Relaxed structures: Fm-3m Pt(111) on P-3m1 Ge2As2Te5(0001)

9 cells of Pt(111) on 4 of Ge2As2Te5(0001), with [01-1] along [11-20]; the film is strained by −1.5% and −1.5% in the plane and +2.2% along its normal. The learned potential PET-MAD placed the film on the substrate, for up to three pairs of terminations. DFT then relaxed up to 6 Å on each side of the interface, with the rest of the substrate held and the rest of the film rigid, and the same atoms of each slab alone.

The interface (As16Ge16Pt54Te40), relaxed in r2SCAN+rVV10:
126
Lattice="8.222 0 0 -4.111 7.1205 0 0 0 57.6" pbc="T T F"
Te 2.057 1.187 6.505
Te 6.168 1.187 6.505
Te 0.001 4.747 6.505
Te 4.112 4.747 6.505
As 0.001 0.002 8.07
As 4.112 0.002 8.07
As -2.055 3.562 8.07
As 2.056 3.562 8.07
Te 0.004 2.375 9.896
Te 4.115 2.375 9.896
Te -2.051 5.935 9.896
Te 2.06 5.935 9.896
Ge 2.055 1.187 11.594
Ge 6.166 1.187 11.594
Ge 0 4.747 11.594
Ge 4.111 4.747 11.594
Te 0 0 13.367
Te 4.111 0 13.367
Te -2.055 3.56 13.367
Te 2.055 3.56 13.367
Ge 0 2.373 15.141
Ge 4.111 2.373 15.141
Ge -2.055 5.934 15.141
Ge 2.055 5.934 15.141
Te 2.055 1.187 16.842
Te 6.166 1.187 16.842
Te 0 4.747 16.842
Te 4.111 4.747 16.842
As 0 0 18.708
As 4.111 0 18.708
As -2.055 3.56 18.708
As 2.055 3.56 18.708
Te 0 2.373 20.242
Te 4.111 2.373 20.242
Te -2.055 5.934 20.242
Te 2.055 5.934 20.242
Te 2.055 1.187 23.377
Te 6.166 1.187 23.377
Te 0 4.747 23.377
Te 4.111 4.747 23.377
As 0 0 24.912
As 4.111 0 24.912
As -2.055 3.56 24.912
As 2.055 3.56 24.912
Te 0 2.373 26.778
Te 4.111 2.373 26.778
Te -2.055 5.934 26.778
Te 2.055 5.934 26.778
Ge 2.055 1.187 28.479
Ge 6.166 1.187 28.479
Ge 0 4.747 28.479
Ge 4.111 4.747 28.479
Te 0 0 30.252
Te 4.111 0 30.252
Te -2.055 3.56 30.252
Te 2.055 3.56 30.252
Ge 0 2.373 32.026
Ge 4.111 2.373 32.026
Ge -2.055 5.934 32.026
Ge 2.055 5.934 32.026
Te 2.125 1.147 33.729
Te 4.168 4.713 33.709
Te 6.212 1.158 33.757
Te 0.047 4.723 33.754
As 2.037 3.582 35.47
As 6.162 3.554 35.548
As 4.078 7.118 35.488
As 0.012 7.117 35.932
Te 0.044 2.344 36.963
Te 4.127 2.423 37.293
Te -2.08 5.891 37.289
Te 2.146 5.873 37.304
Pt -0.013 2.358 39.498
Pt 4.087 4.735 39.481
Pt 2.722 2.35 39.559
Pt 5.47 2.354 39.556
Pt -1.381 4.731 39.552
Pt 1.343 4.734 39.554
Pt -2.751 7.111 39.559
Pt 2.718 7.115 39.558
Pt -0.015 7.105 39.651
Pt 0.013 0.757 41.862
Pt 2.747 0.762 41.946
Pt 5.494 0.763 41.943
Pt -1.361 3.134 41.854
Pt 1.384 3.134 41.863
Pt 4.119 3.142 41.923
Pt -2.739 5.504 41.922
Pt 0.009 5.503 41.943
Pt 2.756 5.503 41.919
Pt 1.37 1.556 44.205
Pt 4.115 1.558 44.235
Pt 6.864 1.556 44.192
Pt 0.006 3.92 44.193
Pt 2.74 3.926 44.22
Pt 5.49 3.925 44.212
Pt -1.37 6.299 44.234
Pt 1.377 6.3 44.233
Pt 4.115 6.305 44.22
Pt 1.309 0.009 46.512
Pt 4.05 0.009 46.512
Pt 6.791 0.009 46.512
Pt -0.061 2.382 46.512
Pt 2.68 2.382 46.512
Pt 5.42 2.382 46.512
Pt -1.431 4.756 46.512
Pt 1.309 4.756 46.512
Pt 4.05 4.756 46.512
Pt -0.06 0.8 48.814
Pt 2.681 0.8 48.814
Pt 5.421 0.8 48.814
Pt -1.43 3.173 48.814
Pt 1.31 3.173 48.814
Pt 4.051 3.173 48.814
Pt -2.801 5.547 48.814
Pt -0.06 5.547 48.814
Pt 2.681 5.547 48.814
Pt 1.307 1.592 51.157
Pt 4.048 1.592 51.157
Pt 6.788 1.592 51.157
Pt -0.063 3.966 51.157
Pt 2.677 3.966 51.157
Pt 5.418 3.966 51.157
Pt -1.434 6.339 51.157
Pt 1.307 6.339 51.157
Pt 4.048 6.339 51.157

The strained slab of Fm-3m Pt(111) alone (Pt54), relaxed in r2SCAN+rVV10:
54
Lattice="8.222 0 0 -4.111 7.1205 0 0 0 25.6" pbc="T T F"
Pt 0.29 2.187 7.031
Pt 3.031 2.187 7.031
Pt 5.771 2.187 7.031
Pt -1.08 4.56 7.031
Pt 1.661 4.56 7.031
Pt 4.401 4.56 7.031
Pt -2.451 6.934 7.031
Pt 0.29 6.934 7.031
Pt 3.031 6.934 7.031
Pt 0.19 0.66 9.363
Pt 2.931 0.66 9.363
Pt 5.672 0.66 9.362
Pt -1.18 3.033 9.362
Pt 1.561 3.034 9.363
Pt 4.301 3.034 9.363
Pt -2.55 5.407 9.363
Pt 0.19 5.407 9.362
Pt 2.931 5.407 9.363
Pt 1.474 1.5 11.654
Pt 4.215 1.5 11.654
Pt 6.955 1.5 11.654
Pt 0.104 3.873 11.654
Pt 2.844 3.873 11.654
Pt 5.585 3.873 11.654
Pt -1.267 6.247 11.654
Pt 1.474 6.247 11.654
Pt 4.215 6.247 11.654
Pt 0.002 2.349 13.949
Pt 2.743 2.349 13.949
Pt 5.483 2.349 13.949
Pt -1.368 4.723 13.949
Pt 1.372 4.723 13.949
Pt 4.113 4.723 13.949
Pt -2.739 7.096 13.949
Pt 0.002 7.096 13.949
Pt 2.743 7.096 13.949
Pt 0.003 0.767 16.251
Pt 2.744 0.767 16.251
Pt 5.485 0.767 16.251
Pt -1.367 3.14 16.251
Pt 1.374 3.14 16.251
Pt 4.114 3.14 16.251
Pt -2.737 5.514 16.251
Pt 0.003 5.514 16.251
Pt 2.744 5.514 16.251
Pt 1.37 1.559 18.594
Pt 4.111 1.559 18.594
Pt 6.851 1.559 18.594
Pt 0 3.933 18.594
Pt 2.74 3.933 18.594
Pt 5.481 3.933 18.594
Pt -1.37 6.306 18.594
Pt 1.37 6.306 18.594
Pt 4.111 6.306 18.594
